Relaxed structures: P63/mmc Mg(0001) on I4/mmm Ca4Bi2O(001)

15 cells of Mg(0001) on 6 of Ca4Bi2O(001), with [11-20] along [010]; the film is strained by +4.1% and +0.2% in the plane and −1.0% along its normal. The learned potential PET-MAD placed the film on the substrate, for up to three pairs of terminations. DFT then relaxed up to 6 Å on each side of the interface, with the rest of the substrate held and the rest of the film rigid, and the same atoms of each slab alone.

The interface (Bi36Ca72Mg75O18), relaxed in r2SCAN+rVV10:
201
Lattice="-9.4436 0 0 -4.7218 -14.1655 0 0 0 48" pbc="T T F"
Ca -9.446 -9.444 6.583
Ca -4.724 -9.444 6.583
Ca -9.446 -4.722 6.583
Ca -4.724 -4.722 6.583
Ca -4.724 0 6.583
Ca -0.003 0 6.583
Bi -11.81 -11.805 6.727
Bi -7.088 -11.805 6.727
Bi -7.088 -7.083 6.727
Bi -2.367 -7.083 6.727
Bi -7.088 -2.361 6.727
Bi -2.367 -2.361 6.727
O -9.445 -9.445 9.045
O -4.723 -9.445 9.045
O -9.445 -4.724 9.045
O -4.723 -4.724 9.045
O -4.723 -0.002 9.045
O -0.001 -0.002 9.045
Ca -9.444 -11.806 9.11
Ca -4.722 -11.806 9.11
Ca -11.807 -9.444 9.109
Ca -7.085 -9.444 9.109
Ca -9.444 -7.084 9.11
Ca -4.722 -7.084 9.11
Ca -7.085 -4.723 9.109
Ca -2.363 -4.723 9.109
Ca -9.444 -2.362 9.11
Ca -4.722 -2.362 9.11
Ca -7.085 -0.001 9.109
Ca -2.363 -0.001 9.109
Bi -11.805 -11.805 11.428
Bi -7.083 -11.805 11.428
Bi -7.083 -7.083 11.428
Bi -2.361 -7.083 11.428
Bi -7.083 -2.361 11.428
Bi -2.361 -2.361 11.428
Ca -9.444 -9.444 11.799
Ca -4.722 -9.444 11.799
Ca -9.444 -4.722 11.799
Ca -4.722 -4.722 11.799
Ca -4.722 0 11.799
Ca 0 0 11.799
Ca -11.805 -11.805 14.657
Ca -7.083 -11.805 14.657
Ca -7.083 -7.083 14.657
Ca -2.361 -7.083 14.657
Ca -7.083 -2.361 14.657
Ca -2.361 -2.361 14.657
Bi -9.444 -9.444 15.028
Bi -4.722 -9.444 15.028
Bi -9.444 -4.722 15.028
Bi -4.722 -4.722 15.028
Bi -4.722 0 15.028
Bi 0 0 15.028
O -11.805 -11.805 17.345
Ca -9.444 -11.805 17.345
O -7.083 -11.805 17.345
Ca -4.722 -11.805 17.345
Ca -11.805 -9.444 17.345
Ca -7.083 -9.444 17.345
Ca -9.444 -7.083 17.345
O -7.083 -7.083 17.345
Ca -4.722 -7.083 17.345
O -2.361 -7.083 17.345
Ca -7.083 -4.722 17.345
Ca -2.361 -4.722 17.345
Ca -9.444 -2.361 17.345
O -7.083 -2.361 17.345
Ca -4.722 -2.361 17.345
O -2.361 -2.361 17.345
Ca -7.083 0 17.345
Ca -2.361 0 17.345
Bi -9.444 -9.444 19.661
Bi -4.722 -9.444 19.661
Bi -9.444 -4.722 19.661
Bi -4.722 -4.722 19.661
Bi -4.722 0 19.661
Bi 0 0 19.661
Ca -11.805 -11.805 20.032
Ca -7.083 -11.805 20.032
Ca -7.083 -7.083 20.032
Ca -2.361 -7.083 20.032
Ca -7.083 -2.361 20.032
Ca -2.361 -2.361 20.032
Ca -9.444 -9.444 22.89
Ca -4.722 -9.444 22.89
Ca -9.444 -4.722 22.89
Ca -4.722 -4.722 22.89
Ca -4.722 0 22.89
Ca 0 0 22.89
Bi -11.805 -11.805 23.262
Bi -7.083 -11.805 23.262
Bi -7.083 -7.083 23.262
Bi -2.361 -7.083 23.262
Bi -7.083 -2.361 23.262
Bi -2.361 -2.361 23.262
Ca -11.803 -14.16 25.554
Ca -7.082 -14.163 25.566
Ca -9.443 -11.806 25.576
Ca -4.72 -11.804 25.576
Ca -7.08 -9.45 25.557
Ca -11.804 -9.45 25.569
O -9.444 -9.445 25.586
O -4.719 -9.445 25.581
Ca -9.451 -7.079 25.564
Ca -4.712 -7.078 25.562
O -9.449 -4.721 25.572
Ca -7.08 -4.719 25.555
O -4.714 -4.721 25.558
Ca -2.362 -4.719 25.581
Ca -9.451 -2.364 25.566
Ca -4.713 -2.365 25.564
O -4.719 0 25.577
O 0 0 25.581
Bi -7.08 -7.081 27.834
Bi -7.08 -2.36 27.844
Bi -11.803 -11.796 27.946
Bi -7.081 -11.816 27.935
Bi -2.359 -7.08 27.965
Bi -2.36 -2.361 27.978
Ca -9.431 -9.437 28.168
Ca -4.728 -9.437 28.176
Ca -9.423 -4.723 28.213
Ca -4.737 -4.723 28.228
Ca -9.428 -0.007 28.163
Ca -4.733 -0.005 28.167
Mg -7.003 -7.423 30.886
Mg -7.003 -1.802 30.887
Mg -7.006 -13.067 30.975
Mg -11.729 -10.318 31
Mg -10.142 -7.434 31.117
Mg -3.869 -7.433 31.087
Mg -3.867 -1.796 31.126
Mg -2.284 -4.614 31.159
Mg -0.697 -1.787 31.163
Mg -13.314 -13.13 31.303
Mg -10.139 -13.138 31.329
Mg -8.604 -10.244 31.343
Mg -5.407 -10.237 31.368
Mg -8.595 -4.616 31.428
Mg -5.417 -4.618 31.448
Mg -7.01 -11.298 33.745
Mg -11.729 -8.453 33.669
Mg -2.285 -2.777 33.697
Mg -11.73 -14.127 33.77
Mg -8.558 -14.104 33.788
Mg -5.45 -14.098 33.796
Mg -10.171 -11.252 33.783
Mg -3.841 -11.26 33.784
Mg -8.575 -8.395 33.774
Mg -5.438 -8.387 33.785
Mg -10.175 -5.616 33.817
Mg -7.01 -5.632 33.809
Mg -3.834 -5.622 33.815
Mg -8.574 -2.72 33.769
Mg -5.437 -2.712 33.772
Mg -13.297 -13.104 36.339
Mg -10.15 -13.104 36.339
Mg -7.002 -13.104 36.339
Mg -11.724 -10.271 36.339
Mg -8.576 -10.271 36.339
Mg -5.428 -10.271 36.339
Mg -10.15 -7.438 36.339
Mg -7.002 -7.438 36.339
Mg -3.854 -7.438 36.339
Mg -8.576 -4.605 36.339
Mg -5.428 -4.605 36.339
Mg -2.28 -4.605 36.339
Mg -7.002 -1.772 36.339
Mg -3.854 -1.772 36.339
Mg -0.706 -1.772 36.339
Mg -11.724 -14.096 38.908
Mg -8.576 -14.096 38.908
Mg -5.428 -14.096 38.908
Mg -10.15 -11.263 38.908
Mg -7.002 -11.263 38.908
Mg -3.854 -11.263 38.908
Mg -11.724 -8.43 38.908
Mg -8.576 -8.43 38.908
Mg -5.428 -8.43 38.908
Mg -10.15 -5.596 38.908
Mg -7.002 -5.596 38.908
Mg -3.854 -5.596 38.908
Mg -8.576 -2.763 38.908
Mg -5.428 -2.763 38.908
Mg -2.28 -2.763 38.908
Mg -13.298 -13.107 41.495
Mg -10.15 -13.107 41.495
Mg -7.002 -13.107 41.495
Mg -11.724 -10.274 41.495
Mg -8.576 -10.274 41.495
Mg -5.429 -10.274 41.495
Mg -10.15 -7.441 41.495
Mg -7.002 -7.441 41.495
Mg -3.855 -7.441 41.495
Mg -8.576 -4.608 41.495
Mg -5.429 -4.608 41.495
Mg -2.281 -4.608 41.495
Mg -7.003 -1.775 41.495
Mg -3.855 -1.775 41.495
Mg -0.707 -1.775 41.495

The strained slab of P63/mmc Mg(0001) alone (Mg75), relaxed in r2SCAN+rVV10:
75
Lattice="-9.4436 0 0 -4.7218 -14.1655 0 0 0 24" pbc="T T F"
Mg -13.302 -13.101 6.847
Mg -10.154 -13.101 6.848
Mg -7.006 -13.103 6.848
Mg -11.728 -10.269 6.849
Mg -8.58 -10.268 6.848
Mg -5.433 -10.268 6.849
Mg -10.154 -7.436 6.849
Mg -7.006 -7.436 6.848
Mg -3.858 -7.436 6.849
Mg -8.58 -4.602 6.849
Mg -2.284 -4.604 6.846
Mg -7.006 -1.769 6.849
Mg -3.858 -1.768 6.848
Mg -0.71 -1.768 6.847
Mg -5.432 -4.602 6.853
Mg -11.726 -14.096 9.434
Mg -8.578 -14.096 9.434
Mg -5.431 -14.096 9.433
Mg -10.152 -11.262 9.434
Mg -7.005 -11.264 9.432
Mg -3.856 -11.262 9.433
Mg -11.726 -8.431 9.435
Mg -8.578 -8.43 9.434
Mg -5.431 -8.43 9.434
Mg -10.153 -5.596 9.434
Mg -7.005 -5.597 9.433
Mg -3.857 -5.597 9.433
Mg -8.578 -2.763 9.433
Mg -5.431 -2.764 9.433
Mg -2.282 -2.766 9.433
Mg -13.299 -13.096 11.998
Mg -10.152 -13.096 11.998
Mg -7.004 -13.096 11.998
Mg -11.725 -10.263 11.998
Mg -8.578 -10.263 11.998
Mg -5.43 -10.263 11.998
Mg -10.152 -7.43 11.998
Mg -7.004 -7.43 11.998
Mg -3.856 -7.43 11.998
Mg -8.578 -4.597 11.998
Mg -5.43 -4.597 11.998
Mg -2.282 -4.597 11.998
Mg -7.004 -1.764 11.998
Mg -3.856 -1.764 11.998
Mg -0.708 -1.764 11.998
Mg -11.726 -14.088 14.567
Mg -8.578 -14.088 14.567
Mg -5.43 -14.088 14.567
Mg -10.152 -11.255 14.567
Mg -7.004 -11.255 14.567
Mg -3.856 -11.255 14.567
Mg -11.726 -8.422 14.567
Mg -8.578 -8.422 14.567
Mg -5.43 -8.422 14.567
Mg -10.152 -5.588 14.567
Mg -7.004 -5.588 14.567
Mg -3.856 -5.588 14.567
Mg -8.578 -2.755 14.567
Mg -5.43 -2.755 14.567
Mg -2.282 -2.755 14.567
Mg -13.3 -13.099 17.154
Mg -10.152 -13.099 17.154
Mg -7.004 -13.099 17.154
Mg -11.726 -10.266 17.154
Mg -8.578 -10.266 17.154
Mg -5.431 -10.266 17.154
Mg -10.152 -7.433 17.154
Mg -7.004 -7.433 17.154
Mg -3.857 -7.433 17.154
Mg -8.578 -4.6 17.154
Mg -5.431 -4.6 17.154
Mg -2.283 -4.6 17.154
Mg -7.004 -1.767 17.154
Mg -3.857 -1.767 17.154
Mg -0.709 -1.767 17.154
